Relaxed structures from a DFT study of Cu on Ga's site at the Ga core of the 90° Shockley partial in GaAs (F-43m)

They can include metastable forms and reference structures, such as a clean host or a free molecule. Learned potentials proposed many of the starting structures, and made any amorphous part.

The defect in the dipole's cell (As288CuGa287, charge -2), relaxed in r2SCAN:
576
Lattice="19.6274 -19.6999 0.0151 21.968 19.6999 -0.0305 0 0 16.0337" pbc="T T T"
As 20.436 -16.827 0.01
Ga 22.731 -16 0.011
As 15.683 -13.524 0.01
As 22.629 -13.543 0.008
Ga 18.007 -12.7 0.012
As 10.985 -10.243 0.023
As 17.97 -10.244 0.01
Ga 20.289 -9.427 0.005
As 20.32 -6.971 0.008
As 27.201 -6.993 0
Ga 22.634 -6.152 0.002
Ga 29.502 -6.202 0.019
Ga 8.593 -6.114 0.021
As 8.491 -3.662 0.011
As 22.757 -3.692 0.004
As 29.559 -3.743 0.013
Ga 3.809 -2.869 0.014
Ga 25.073 -2.867 -0.006
As 18.519 -0.439 0.018
Ga 1.111 0.414 0.022
As 35.447 2.833 0.004
As 21.137 2.862 -0.002
As 14.364 2.992 -0.008
Ga 16.64 3.748 0.004
Ga 23.461 3.701 -0.006
Ga 37.76 3.72 -0.012
As 30.601 6.109 0.031
As 16.712 6.187 0.005
As 23.578 6.158 -0.002
Ga 19.002 6.99 -0.001
Ga 25.905 6.974 0.002
Ga 32.94 6.973 -0.001
As 12.133 9.407 -0.013
As 19.021 9.438 0.002
As 25.942 9.435 -0.002
Ga 14.428 10.202 0.026
Ga 21.317 10.265 -0.006
Ga 28.268 10.262 0.011
As 21.277 12.721 -0.01
As 28.241 12.723 -0.007
Ga 16.684 13.465 -0.009
Ga 23.58 13.544 -0.013
As 23.468 15.999 -0.023
Ga 18.846 16.802 -0.02
As 15.777 -3.648 0.088
As 3.449 -0.418 0.077
Ga 7.936 0.381 0.059
Ga 30.582 3.625 0.085
As 14.401 12.644 0.068
Ga 31.868 -3.013 0.215
Ga 13.959 0.595 0.333
As 32.425 -0.623 0.722
Ga 11.685 0.584 1.307
As 34.719 -0.611 1.742
As 12.304 -3.549 1.833
Ga 12.161 -5.991 1.935
As 28.786 -0.473 1.95
Ga 24.309 0.419 1.934
As 10.983 2.914 1.897
Ga 8.711 7.002 1.945
As 16.985 -16.812 2.011
Ga 19.293 -15.982 2.015
As 19.175 -13.532 2.012
As 26.052 -13.514 1.988
Ga 14.476 -12.725 2.015
Ga 21.482 -12.713 2.009
As 21.441 -10.259 2.006
As 28.308 -10.264 1.989
As 14.47 -10.248 2.008
Ga 30.616 -9.512 2.001
Ga 9.811 -9.38 2.029
Ga 16.804 -9.401 2.014
Ga 23.742 -9.434 2.006
As 30.604 -7.083 2.008
As 23.767 -6.982 2.005
As 9.823 -6.902 2.016
As 16.826 -6.944 2.018
Ga 26.07 -6.177 2.001
Ga 19.159 -6.137 2.011
As 5.018 -3.671 2.026
As 19.279 -3.681 2.016
As 26.164 -3.719 1.998
Ga 35.102 -3.03 2.007
Ga 21.61 -2.866 2.001
Ga 28.464 -2.932 2.013
Cu 14.608 -2.843 1.967
As 21.96 -0.415 1.984
Ga 17.432 0.417 2.031
Ga 39.274 0.436 1.971
As 4.245 2.866 1.999
As 17.724 2.874 2.004
As 24.63 2.868 1.988
Ga 34.156 3.586 2.008
Ga 6.504 3.743 1.96
Ga 20.014 3.699 2.004
Ga 26.999 3.668 1.998
Ga 13.225 3.809 1.974
As 27.083 6.136 2.001
As 34.103 6.084 1.994
As 13.273 6.233 2.001
As 20.13 6.156 2.003
Ga 29.43 6.946 2.041
Ga 15.575 6.98 2.01
Ga 22.432 6.988 2.003
As 15.58 9.419 2.026
As 22.47 9.447 2.001
As 29.457 9.428 2.014
Ga 17.868 10.24 2.008
Ga 24.783 10.272 2.001
As 17.828 12.689 2.007
As 24.757 12.732 1.996
Ga 20.113 13.525 1.996
Ga 27.077 13.569 2.001
As 20 15.979 1.984
Ga 22.281 16.816 1.98
As 21.957 19.274 1.985
Ga 32.888 -6.303 2.115
Ga 7.347 -2.808 2.066
As 15.234 -0.518 2.058
Ga 4.66 0.416 2.064
As 31.707 2.777 2.138
As 32.852 -3.87 2.238
As 7.037 -0.348 2.201
Ga 31.029 0.403 2.451
As 11.787 -0.377 3.635
As 15.717 -3.595 3.929
Ga 11.224 -2.779 3.86
As 38.074 -0.426 3.914
Ga 27.638 0.405 3.905
Ga 35.692 0.422 3.88
Ga 9.872 3.788 3.917
As 9.851 6.225 3.943
As 20.445 -16.825 4.017
Ga 22.74 -15.999 4.02
As 15.68 -13.536 4.013
As 22.624 -13.548 4.013
Ga 18.005 -12.709 4.013
Ga 24.917 -12.728 4.006
As 10.986 -10.252 4.024
As 17.972 -10.255 4.01
As 24.868 -10.28 4.007
Ga 27.163 -9.483 3.998
Ga 13.31 -9.351 4
Ga 20.29 -9.434 4.01
As 20.323 -6.98 4.007
As 27.158 -7.048 4.005
As 13.333 -6.874 3.965
Ga 29.465 -6.335 4.011
Ga 22.633 -6.154 4.006
Ga 8.67 -5.998 4.022
Ga 15.692 -6.03 4.031
As 29.459 -3.918 4
As 36.233 -3.765 4.031
As 22.753 -3.698 3.999
As 8.693 -3.497 4.035
Ga 3.782 -2.881 4.019
Ga 18.083 -2.872 4.021
Ga 25.064 -2.879 3.997
As 3.446 -0.425 4.016
As 25.342 -0.424 3.973
Ga 1.132 0.42 3.994
Ga 14.108 0.369 3.993
Ga 20.844 0.407 4.022
As 28.145 2.829 4.025
As 14.294 2.865 3.962
As 21.151 2.864 4.002
As 35.417 2.864 3.995
As 7.584 2.987 3.989
Ga 16.58 3.682 3.998
Ga 23.475 3.697 3.996
Ga 37.757 3.708 3.978
As 16.683 6.141 4.014
As 23.592 6.161 4.001
Ga 12.141 7.011 4.002
Ga 18.979 6.96 4.006
Ga 25.92 6.986 4.002
Ga 32.942 6.96 4.008
As 12.129 9.442 4.01
As 19.009 9.415 4.008
As 25.965 9.456 4.002
Ga 14.437 10.192 4.038
Ga 21.305 10.251 4.006
Ga 28.297 10.302 4.01
As 21.268 12.707 4.001
As 28.301 12.783 4
Ga 16.684 13.483 4.019
Ga 23.57 13.532 3.997
As 23.45 15.986 3.987
Ga 18.848 16.821 3.98
As 18.509 -0.418 4.057
Ga 30.565 3.617 4.132
As 30.596 6.102 4.073
As 14.42 12.623 4.079
Ga 31.667 -3.041 4.241
Ga 8.089 0.594 4.287
As 31.153 -0.637 4.768
Ga 10.338 0.579 5.314
As 28.85 -0.62 5.763
As 34.776 -0.475 5.927
Ga 39.252 0.424 5.928
As 10.948 2.913 5.903
As 16.963 -16.821 6.015
Ga 19.279 -15.995 6.019
As 19.166 -13.542 6.02
As 26.05 -13.511 6.024
Ga 14.512 -12.687 6.017
Ga 21.475 -12.724 6.019
As 21.434 -10.269 6.016
As 28.311 -10.265 6.002
As 14.488 -10.225 6
Ga 30.61 -9.487 6.03
Ga 9.821 -9.381 6.026
Ga 16.825 -9.415 6.017
Ga 23.735 -9.446 6.009
As 30.602 -7.055 6.038
As 16.858 -6.967 6.004
As 23.756 -6.996 6.011
As 9.833 -6.896 6.024
Ga 26.058 -6.206 6.01
Ga 19.184 -6.146 6.014
Ga 12.189 -6.036 5.989
As 26.126 -3.758 6.009
As 4.989 -3.703 6.019
As 19.314 -3.693 5.997
As 12.248 -3.557 5.986
Ga 28.421 -3.025 5.984
Ga 21.642 -2.871 6.009
Ga 35.075 -2.94 6.018
Ga 7.303 -2.826 6.004
Ga 14.699 -2.815 6.007
As 21.983 -0.421 6.015
Ga 24.295 0.433 5.998
As 4.241 2.872 6.013
As 17.695 2.857 6.008
As 24.617 2.88 6.009
Ga 6.51 3.746 6.016
Ga 13.239 3.707 5.965
Ga 20.006 3.679 6.002
Ga 26.97 3.699 6.002
Ga 34.235 3.7 6.038
As 20.121 6.143 6.009
As 13.257 6.161 5.993
As 27.076 6.16 6.014
As 34.157 6.16 6.01
Ga 8.716 6.993 5.963
Ga 15.554 6.955 6.018
Ga 22.429 6.972 6.005
Ga 29.419 6.979 6.048
As 15.572 9.4 6.04
As 22.465 9.432 6.007
As 29.458 9.453 6.022
Ga 17.865 10.22 6.012
Ga 24.779 10.256 6.005
As 17.835 12.668 6.011
As 24.746 12.714 6.001
Ga 20.112 13.53 6.003
Ga 27.064 13.545 5.997
As 20.001 15.989 5.99
Ga 22.285 16.826 5.99
As 21.975 19.286 5.964
Ga 32.896 -6.29 6.092
As 6.756 -0.41 6.092
Ga 4.48 0.407 6.054
Ga 17.32 0.401 6.056
As 32.864 -3.855 6.171
As 14.934 -0.346 6.181
As 31.908 2.829 6.151
Ga 32.548 0.448 6.457
As 10.207 -0.395 7.631
Ga 10.833 -2.787 7.889
As 25.504 -0.423 7.938
Ga 27.892 0.418 7.899
Ga 35.929 0.397 7.883
Ga 9.884 3.757 7.923
As 20.437 -16.828 8.026
Ga 22.732 -16.001 8.026
As 15.684 -13.527 8.025
As 22.629 -13.544 8.023
Ga 18.01 -12.709 8.029
Ga 24.913 -12.686 8.016
As 17.976 -10.255 8.025
As 10.985 -10.244 8.036
As 24.882 -10.241 8.015
Ga 13.323 -9.402 8.01
Ga 20.294 -9.434 8.022
Ga 27.185 -9.443 8.005
As 20.329 -6.977 8.02
As 27.202 -6.993 8.016
As 13.362 -6.935 7.982
Ga 22.643 -6.155 8.019
Ga 29.503 -6.202 8.035
Ga 8.603 -6.113 8.029
Ga 15.719 -6.136 8.011
As 36.223 -3.792 8.005
As 8.507 -3.658 8.028
As 15.838 -3.684 8.012
As 22.767 -3.694 8.016
As 29.56 -3.743 8.028
Ga 3.807 -2.869 8.033
Ga 18.195 -2.879 8.012
Ga 25.082 -2.867 8.01
As 18.532 -0.429 8.013
As 38.224 -0.433 7.965
Ga 1.11 0.414 8.038
Ga 20.847 0.412 7.999
As 35.447 2.832 8.02
As 7.637 2.87 7.998
As 21.139 2.865 8.012
As 28.184 2.858 7.983
As 14.36 2.993 8.007
Ga 16.642 3.739 8.012
Ga 23.465 3.703 8.011
Ga 37.76 3.718 8.004
As 30.603 6.111 8.047
As 9.845 6.196 7.963
As 16.709 6.18 8.022
As 23.58 6.16 8.015
Ga 12.141 6.975 7.994
Ga 19 6.986 8.015
Ga 25.908 6.976 8.019
Ga 32.941 6.97 8.015
As 12.132 9.408 8.005
As 19.02 9.435 8.02
As 25.946 9.437 8.016
Ga 14.427 10.203 8.043
Ga 21.315 10.263 8.011
Ga 28.273 10.265 8.027
As 21.276 12.719 8.008
As 28.248 12.727 8.011
Ga 16.683 13.465 8.008
Ga 23.579 13.543 8.006
As 23.467 15.999 7.997
Ga 18.844 16.802 7.997
As 3.449 -0.418 8.093
Ga 7.92 0.384 8.072
Ga 30.584 3.626 8.102
As 14.4 12.644 8.085
Ga 31.868 -3.013 8.231
Ga 13.904 0.6 8.266
As 32.426 -0.623 8.739
Ga 11.662 0.591 9.315
As 34.72 -0.611 9.759
As 12.248 -3.567 9.864
As 10.977 2.917 9.911
As 16.985 -16.813 10.028
Ga 19.295 -15.988 10.032
As 19.178 -13.539 10.028
As 26.051 -13.514 10.005
Ga 14.478 -12.734 10.032
Ga 21.484 -12.718 10.026
As 14.471 -10.256 10.024
As 21.446 -10.264 10.023
As 28.308 -10.265 10.006
Ga 30.614 -9.511 10.019
Ga 9.823 -9.379 10.046
Ga 16.811 -9.43 10.03
Ga 23.746 -9.437 10.023
As 30.603 -7.081 10.025
As 16.846 -6.967 10.034
As 23.774 -6.985 10.022
As 9.835 -6.891 10.032
Ga 19.182 -6.154 10.027
Ga 26.075 -6.177 10.018
Ga 12.194 -6.045 9.957
As 5.025 -3.67 10.043
As 19.312 -3.694 10.032
As 26.169 -3.719 10.015
Ga 35.101 -3.031 10.024
Ga 21.643 -2.864 10.018
Ga 28.469 -2.931 10.03
Ga 14.703 -2.821 9.994
As 28.789 -0.473 9.966
As 21.971 -0.413 10.001
Ga 17.502 0.398 10.048
Ga 24.321 0.422 9.95
Ga 39.273 0.435 9.988
As 4.245 2.866 10.016
As 17.715 2.862 10.021
As 24.635 2.871 10.005
Ga 34.156 3.584 10.025
Ga 6.503 3.743 9.978
Ga 20.015 3.69 10.02
Ga 27.004 3.671 10.015
Ga 13.219 3.807 9.988
As 20.125 6.149 10.02
As 27.088 6.141 10.018
As 34.104 6.082 10.011
As 13.271 6.231 10.019
Ga 8.71 7.001 9.963
Ga 15.574 6.977 10.027
Ga 22.431 6.984 10.02
As 15.578 9.416 10.043
As 22.469 9.444 10.018
As 29.465 9.436 10.031
Ga 17.866 10.238 10.025
Ga 24.784 10.271 10.018
As 17.826 12.687 10.024
As 24.759 12.732 10.012
Ga 20.111 13.523 10.013
Ga 27.081 13.57 10.018
As 19.998 15.978 10.001
Ga 22.278 16.816 9.998
As 21.957 19.273 10.002
Ga 32.887 -6.302 10.132
Ga 7.356 -2.8 10.08
As 15.211 -0.404 10.076
Ga 4.657 0.416 10.082
Ga 29.436 6.951 10.058
As 7.037 -0.345 10.219
As 31.708 2.777 10.155
As 32.851 -3.87 10.255
Ga 31.032 0.402 10.469
As 11.766 -0.37 11.65
Ga 11.222 -2.763 11.943
As 38.074 -0.426 11.931
Ga 27.642 0.406 11.922
Ga 35.692 0.421 11.897
Ga 9.87 3.785 11.942
As 20.445 -16.826 12.036
Ga 22.741 -16 12.039
As 15.68 -13.539 12.032
As 22.625 -13.549 12.032
Ga 18.008 -12.719 12.029
Ga 24.917 -12.729 12.025
As 10.986 -10.254 12.044
As 17.978 -10.266 12.028
As 24.869 -10.281 12.026
Ga 27.163 -9.483 12.016
Ga 13.314 -9.374 12.023
Ga 20.296 -9.441 12.027
As 20.333 -6.986 12.027
As 27.159 -7.048 12.023
As 13.331 -6.892 12.002
Ga 29.466 -6.334 12.029
Ga 22.642 -6.157 12.023
Ga 15.696 -6.104 12.039
Ga 8.682 -5.998 12.047
As 29.459 -3.918 12.019
As 36.231 -3.765 12.048
As 22.765 -3.701 12.02
As 15.781 -3.642 12.047
As 8.706 -3.494 12.049
Ga 3.782 -2.881 12.034
Ga 18.162 -2.861 12.036
Ga 25.074 -2.879 12.015
As 3.446 -0.425 12.035
As 25.345 -0.423 11.992
Ga 1.131 0.419 12.012
Ga 20.864 0.41 12.041
As 28.147 2.83 12.042
As 14.289 2.859 11.976
As 21.151 2.866 12.021
As 35.417 2.863 12.013
As 7.582 2.987 12.007
Ga 16.582 3.672 12.023
Ga 23.479 3.698 12.013
Ga 37.758 3.706 11.995
As 16.68 6.133 12.029
As 9.851 6.222 11.96
As 23.593 6.162 12.018
Ga 12.14 7.01 12.021
Ga 18.977 6.956 12.024
Ga 25.922 6.988 12.019
Ga 32.943 6.957 12.025
As 12.128 9.441 12.026
As 19.007 9.411 12.024
As 25.968 9.458 12.018
Ga 21.303 10.249 12.022
Ga 28.301 10.305 12.028
As 21.267 12.706 12.017
As 28.308 12.787 12.016
Ga 16.683 13.483 12.036
Ga 23.569 13.532 12.013
As 23.45 15.986 12.002
Ga 18.846 16.821 11.997
As 18.521 -0.412 12.095
Ga 14.069 0.376 12.079
Ga 30.567 3.618 12.149
As 30.597 6.103 12.09
Ga 14.436 10.192 12.054
As 14.419 12.623 12.095
Ga 31.667 -3.041 12.259
Ga 8.086 0.594 12.309
As 31.154 -0.637 12.786
Ga 10.324 0.573 13.36
As 28.85 -0.62 13.781
As 34.776 -0.475 13.945
Ga 39.251 0.423 13.946
As 10.948 2.909 13.925
As 16.962 -16.821 14.033
Ga 19.279 -15.995 14.038
As 19.165 -13.541 14.04
As 26.05 -13.512 14.043
Ga 14.513 -12.689 14.035
Ga 21.475 -12.724 14.037
As 21.434 -10.269 14.036
As 28.311 -10.266 14.019
As 14.489 -10.227 14.025
Ga 30.61 -9.487 14.047
Ga 9.821 -9.381 14.05
Ga 16.825 -9.416 14.027
Ga 23.735 -9.446 14.027
As 16.859 -6.969 14.027
As 23.756 -6.996 14.031
As 9.834 -6.895 14.049
Ga 26.058 -6.206 14.028
Ga 19.185 -6.147 14.026
Ga 12.191 -6.038 14.036
As 26.126 -3.758 14.03
As 4.992 -3.701 14.028
As 19.317 -3.694 14.032
As 12.242 -3.559 14.039
Ga 28.422 -3.025 14.003
Ga 21.643 -2.871 14.024
Ga 35.075 -2.94 14.035
Ga 7.306 -2.821 14.031
As 21.982 -0.421 14.039
Ga 24.294 0.433 14.015
As 4.242 2.872 14.031
As 17.694 2.854 14.032
As 24.617 2.88 14.026
Ga 6.511 3.745 14.038
Ga 13.24 3.7 13.993
Ga 20.005 3.678 14.024
Ga 26.97 3.699 14.019
As 20.121 6.142 14.027
As 13.258 6.156 14.007
As 27.076 6.16 14.031
As 34.157 6.16 14.028
Ga 8.716 6.992 13.981
Ga 15.554 6.953 14.035
Ga 22.429 6.972 14.022
As 22.465 9.432 14.023
As 29.458 9.453 14.04
Ga 17.865 10.219 14.028
Ga 24.779 10.256 14.022
As 17.835 12.667 14.027
As 24.746 12.715 14.015
Ga 20.112 13.529 14.019
Ga 27.064 13.546 14.013
As 20.001 15.989 14.006
Ga 22.285 16.826 14.006
As 21.975 19.286 13.982
As 30.602 -7.055 14.056
Ga 32.896 -6.291 14.11
Ga 14.689 -2.819 14.123
As 6.757 -0.407 14.115
Ga 4.481 0.407 14.072
Ga 17.319 0.399 14.104
Ga 34.235 3.7 14.055
Ga 29.419 6.978 14.066
As 15.572 9.399 14.055
As 32.864 -3.856 14.189
As 14.933 -0.347 14.228
As 31.908 2.829 14.169
Ga 32.548 0.448 14.475
As 10.218 -0.414 15.664
Ga 27.888 0.418 15.917
Ga 35.929 0.398 15.901
Ga 9.887 3.756 15.949
Ga 24.913 -12.685 16.034
As 24.881 -10.24 16.034
Ga 13.32 -9.384 16.032
Ga 27.184 -9.442 16.023
As 13.367 -6.924 16.017
Ga 15.719 -6.07 16.019
As 36.224 -3.792 16.022
Ga 18.117 -2.896 16.026
Ga 10.829 -2.82 15.991
As 25.499 -0.423 15.957
As 38.224 -0.433 15.983
Ga 20.825 0.408 16.02
As 7.64 2.867 16.017
As 28.181 2.857 16.001
As 9.847 6.195 15.979
Ga 12.143 6.972 16.01
